Relaxed surfaces of MnWO4 (P2/c)

Miller indices refer to the conventional cell with roughly a = 4.8 Å, b = 5.8 Å, c = 5.0 Å, beta = 91.1°. A slab's termination, or an adsorbate's site, needn't be the most stable one. Unless it was free, the lattice is the bulk crystal's, which may come from another functional.

A (010) slab with CO added as an adsorbate (1 C, 8 Mn, 33 O and 8 W atoms), relaxed in r2SCAN with the first 30 atoms held:
50
Lattice="4.9818 0 0 0.1723 9.5523 0 0 0 24.7971" pbc="T T F"
O 4.638 1.251 6.116
O 2.921 3.526 6.116
O 4.724 6.027 6.116
O 3.007 8.302 6.116
Mn 1.245 0 6.586
Mn 1.332 4.776 6.586
W 3.779 2.388 7.184
W 3.866 7.164 7.184
O 2.26 1.344 7.685
O 0.317 3.432 7.685
O 2.346 6.12 7.685
O 0.403 8.208 7.685
O 4.731 1.37 8.867
O 2.827 3.405 8.868
O 4.818 6.147 8.868
O 2.913 8.182 8.867
W 1.288 2.388 9.328
W 1.375 7.164 9.328
Mn 3.736 0 10.092
Mn 3.822 4.776 10.092
O 2.007 1.179 10.441
O 0.57 3.597 10.441
O 2.093 5.955 10.441
O 0.657 8.373 10.441
O 4.498 1.179 11.856
O 3.061 3.597 11.856
O 4.584 5.955 11.856
O 3.147 8.373 11.856
Mn 1.245 0 12.205
Mn 1.332 4.776 12.205
W 3.76 2.374 12.969
W 3.888 7.177 12.971
O 2.212 1.374 13.42
O 0.312 3.408 13.432
O 2.355 6.144 13.431
O 0.45 8.178 13.428
O 4.705 1.342 14.607
O 2.78 3.423 14.618
O 4.872 6.111 14.602
O 2.94 8.204 14.636
W 1.249 2.396 15.102
W 1.416 7.14 15.111
Mn 3.829 4.773 15.676
Mn 3.75 0.008 15.785
O 2.048 1.235 16.179
O 0.396 3.521 16.193
O 2.262 5.999 16.186
O 0.574 8.26 16.195
C 4.36 0.649 17.936
O 4.846 0.972 18.895

A (010) slab with CO added as an adsorbate (1 C, 8 Mn, 33 O and 8 W atoms), relaxed in r2SCAN with the first 30 atoms held:
50
Lattice="4.9818 0 0 0.1723 9.5523 0 0 0 24.7971" pbc="T T F"
O 4.638 1.251 6.116
O 2.921 3.526 6.116
O 4.724 6.027 6.116
O 3.007 8.302 6.116
Mn 1.245 0 6.586
Mn 1.332 4.776 6.586
W 3.779 2.388 7.184
W 3.866 7.164 7.184
O 2.26 1.344 7.685
O 0.317 3.432 7.685
O 2.346 6.12 7.685
O 0.403 8.208 7.685
O 4.731 1.37 8.867
O 2.827 3.405 8.868
O 4.818 6.147 8.868
O 2.913 8.182 8.867
W 1.288 2.388 9.328
W 1.375 7.164 9.328
Mn 3.736 0 10.092
Mn 3.822 4.776 10.092
O 2.007 1.179 10.441
O 0.57 3.597 10.441
O 2.093 5.955 10.441
O 0.657 8.373 10.441
O 4.498 1.179 11.856
O 3.061 3.597 11.856
O 4.584 5.955 11.856
O 3.147 8.373 11.856
Mn 1.245 0 12.205
Mn 1.332 4.776 12.205
W 3.755 2.373 12.97
W 3.89 7.179 12.97
O 2.21 1.374 13.424
O 0.306 3.408 13.432
O 2.357 6.145 13.432
O 0.455 8.178 13.423
O 4.698 1.347 14.626
O 2.772 3.433 14.609
O 4.873 6.121 14.612
O 2.948 8.206 14.622
W 1.243 2.409 15.108
W 1.421 7.145 15.106
Mn 3.822 4.776 15.673
Mn 3.907 9.55 15.784
O 2.061 1.269 16.187
O 0.398 3.544 16.191
O 2.267 6.013 16.191
O 0.609 8.292 16.184
C 3.821 9.454 18.073
O 3.745 9.394 19.192

A (010) slab with H2O added as an adsorbate (2 H, 8 Mn, 33 O and 8 W atoms), relaxed in r2SCAN with the first 30 atoms held:
51
Lattice="4.9818 0 0 0.1723 9.5523 0 0 0 24.7971" pbc="T T F"
O 4.638 1.251 6.116
O 2.921 3.526 6.116
O 4.724 6.027 6.116
O 3.007 8.302 6.116
Mn 1.245 0 6.586
Mn 1.332 4.776 6.586
W 3.779 2.388 7.184
W 3.866 7.164 7.184
O 2.26 1.344 7.685
O 0.317 3.432 7.685
O 2.346 6.12 7.685
O 0.403 8.208 7.685
O 4.731 1.37 8.867
O 2.827 3.405 8.868
O 4.818 6.147 8.868
O 2.913 8.182 8.867
W 1.288 2.388 9.328
W 1.375 7.164 9.328
Mn 3.736 0 10.092
Mn 3.822 4.776 10.092
O 2.007 1.179 10.441
O 0.57 3.597 10.441
O 2.093 5.955 10.441
O 0.657 8.373 10.441
O 4.498 1.179 11.856
O 3.061 3.597 11.856
O 4.584 5.955 11.856
O 3.147 8.373 11.856
Mn 1.245 0 12.205
Mn 1.332 4.776 12.205
W 3.759 2.372 12.968
W 3.887 7.176 12.972
O 2.208 1.377 13.423
O 0.306 3.416 13.437
O 2.358 6.139 13.43
O 0.453 8.177 13.427
O 4.706 1.341 14.593
O 2.769 3.422 14.623
O 4.869 6.116 14.6
O 2.936 8.205 14.634
W 1.241 2.394 15.094
W 1.415 7.149 15.111
Mn 3.822 4.784 15.662
Mn 3.739 0.005 15.815
O 2.034 1.237 16.19
O 0.365 3.496 16.205
O 2.255 5.995 16.181
O 0.576 8.262 16.201
H 0.501 0.682 17.589
O 4.539 0.887 17.68
H 4.502 1.852 17.651

A (010) slab (8 Mn, 32 O and 8 W atoms), relaxed in r2SCAN with the first 30 atoms held:
48
Lattice="4.9818 0 0 0.1723 9.5523 0 0 0 24.7971" pbc="T T F"
O 4.638 1.251 6.116
O 2.921 3.526 6.116
O 4.724 6.027 6.116
O 3.007 8.302 6.116
Mn 1.245 0 6.586
Mn 1.332 4.776 6.586
W 3.779 2.388 7.184
W 3.866 7.164 7.184
O 2.26 1.344 7.685
O 0.317 3.432 7.685
O 2.346 6.12 7.685
O 0.403 8.208 7.685
O 4.731 1.37 8.867
O 2.827 3.405 8.868
O 4.818 6.147 8.868
O 2.913 8.182 8.867
W 1.288 2.388 9.328
W 1.375 7.164 9.328
Mn 3.736 0 10.092
Mn 3.822 4.776 10.092
O 2.007 1.179 10.441
O 0.57 3.597 10.441
O 2.093 5.955 10.441
O 0.657 8.373 10.441
O 4.498 1.179 11.856
O 3.061 3.597 11.856
O 4.584 5.955 11.856
O 3.147 8.373 11.856
Mn 1.245 0 12.205
Mn 1.332 4.776 12.205
W 3.779 2.387 12.97
W 3.866 7.165 12.97
O 2.24 1.371 13.43
O 0.335 3.406 13.431
O 2.327 6.148 13.43
O 0.423 8.182 13.431
O 4.749 1.344 14.613
O 2.805 3.433 14.614
O 4.839 6.12 14.613
O 2.895 8.208 14.613
W 1.287 2.389 15.115
W 1.374 7.165 15.115
Mn 3.735 0.001 15.713
Mn 3.821 4.777 15.712
O 2.145 1.249 16.181
O 0.428 3.525 16.185
O 2.233 6.026 16.182
O 0.517 8.303 16.183

A (010) slab (8 Mn, 32 O and 8 W atoms), relaxed in HSE06+D4 with the first 30 atoms held:
48
Lattice="4.9818 0 0 0.1723 9.5523 0 0 0 24.7971" pbc="T T F"
O 4.638 1.251 6.116
O 2.921 3.526 6.116
O 4.724 6.027 6.116
O 3.007 8.302 6.116
Mn 1.245 0 6.586
Mn 1.332 4.776 6.586
W 3.779 2.388 7.184
W 3.866 7.164 7.184
O 2.26 1.344 7.685
O 0.317 3.432 7.685
O 2.346 6.12 7.685
O 0.403 8.208 7.685
O 4.731 1.37 8.867
O 2.827 3.405 8.868
O 4.818 6.147 8.868
O 2.913 8.182 8.867
W 1.288 2.388 9.328
W 1.375 7.164 9.328
Mn 3.736 0 10.092
Mn 3.822 4.776 10.092
O 2.007 1.179 10.441
O 0.57 3.597 10.441
O 2.093 5.955 10.441
O 0.657 8.373 10.441
O 4.498 1.179 11.856
O 3.061 3.597 11.856
O 4.584 5.955 11.856
O 3.147 8.373 11.856
Mn 1.245 0 12.205
Mn 1.332 4.776 12.205
W 3.779 2.388 12.949
W 3.866 7.164 12.949
O 2.253 1.381 13.418
O 0.324 3.395 13.418
O 2.339 6.157 13.418
O 0.41 8.171 13.418
O 4.758 1.351 14.578
O 2.801 3.425 14.578
O 4.844 6.128 14.578
O 2.887 8.201 14.578
W 1.289 2.388 15.082
W 1.375 7.164 15.082
Mn 3.736 0 15.671
Mn 3.822 4.776 15.671
O 2.13 1.261 16.152
O 0.447 3.516 16.152
O 2.216 6.037 16.152
O 0.534 8.292 16.152

A (010) slab with CO added as an adsorbate (1 C, 8 Mn, 33 O and 8 W atoms), relaxed in HSE06+D4 with the first 30 atoms held:
50
Lattice="4.9818 0 0 0.1723 9.5523 0 0 0 24.7971" pbc="T T F"
O 4.638 1.251 6.116
O 2.921 3.526 6.116
O 4.724 6.027 6.116
O 3.007 8.302 6.116
Mn 1.245 0 6.586
Mn 1.332 4.776 6.586
W 3.779 2.388 7.184
W 3.866 7.164 7.184
O 2.26 1.344 7.685
O 0.317 3.432 7.685
O 2.346 6.12 7.685
O 0.403 8.208 7.685
O 4.731 1.37 8.867
O 2.827 3.405 8.868
O 4.818 6.147 8.868
O 2.913 8.182 8.867
W 1.288 2.388 9.328
W 1.375 7.164 9.328
Mn 3.736 0 10.092
Mn 3.822 4.776 10.092
O 2.007 1.179 10.441
O 0.57 3.597 10.441
O 2.093 5.955 10.441
O 0.657 8.373 10.441
O 4.498 1.179 11.856
O 3.061 3.597 11.856
O 4.584 5.955 11.856
O 3.147 8.373 11.856
Mn 1.245 0 12.205
Mn 1.332 4.776 12.205
W 3.763 2.376 12.948
W 3.884 7.175 12.951
O 2.232 1.383 13.411
O 0.3 3.402 13.421
O 2.364 6.152 13.42
O 0.432 8.168 13.418
O 4.72 1.352 14.57
O 2.773 3.42 14.584
O 4.875 6.117 14.568
O 2.925 8.194 14.596
W 1.254 2.398 15.072
W 1.41 7.141 15.08
Mn 3.827 4.774 15.635
Mn 3.746 0.008 15.722
O 2.042 1.251 16.15
O 0.413 3.508 16.165
O 2.241 6.012 16.158
O 0.582 8.253 16.162
C 4.408 0.726 17.928
O 4.831 1.033 18.916

A (010) slab with H2O added as an adsorbate (2 H, 8 Mn, 33 O and 8 W atoms), relaxed in HSE06+D4 with the first 30 atoms held:
51
Lattice="4.9818 0 0 0.1723 9.5523 0 0 0 24.7971" pbc="T T F"
O 4.638 1.251 6.116
O 2.921 3.526 6.116
O 4.724 6.027 6.116
O 3.007 8.302 6.116
Mn 1.245 0 6.586
Mn 1.332 4.776 6.586
W 3.779 2.388 7.184
W 3.866 7.164 7.184
O 2.26 1.344 7.685
O 0.317 3.432 7.685
O 2.346 6.12 7.685
O 0.403 8.208 7.685
O 4.731 1.37 8.867
O 2.827 3.405 8.868
O 4.818 6.147 8.868
O 2.913 8.182 8.867
W 1.288 2.388 9.328
W 1.375 7.164 9.328
Mn 3.736 0 10.092
Mn 3.822 4.776 10.092
O 2.007 1.179 10.441
O 0.57 3.597 10.441
O 2.093 5.955 10.441
O 0.657 8.373 10.441
O 4.498 1.179 11.856
O 3.061 3.597 11.856
O 4.584 5.955 11.856
O 3.147 8.373 11.856
Mn 1.245 0 12.205
Mn 1.332 4.776 12.205
W 3.759 2.372 12.947
W 3.887 7.176 12.952
O 2.222 1.387 13.411
O 0.29 3.409 13.426
O 2.37 6.149 13.419
O 0.44 8.167 13.415
O 4.715 1.348 14.559
O 2.757 3.418 14.592
O 4.876 6.123 14.565
O 2.93 8.196 14.6
W 1.238 2.397 15.065
W 1.415 7.148 15.078
Mn 3.819 4.787 15.621
Mn 3.739 0.008 15.774
O 2.018 1.25 16.158
O 0.378 3.486 16.177
O 2.237 6.007 16.152
O 0.594 8.255 16.167
H 0.495 0.674 17.573
H 4.504 1.847 17.641
O 4.537 0.884 17.658
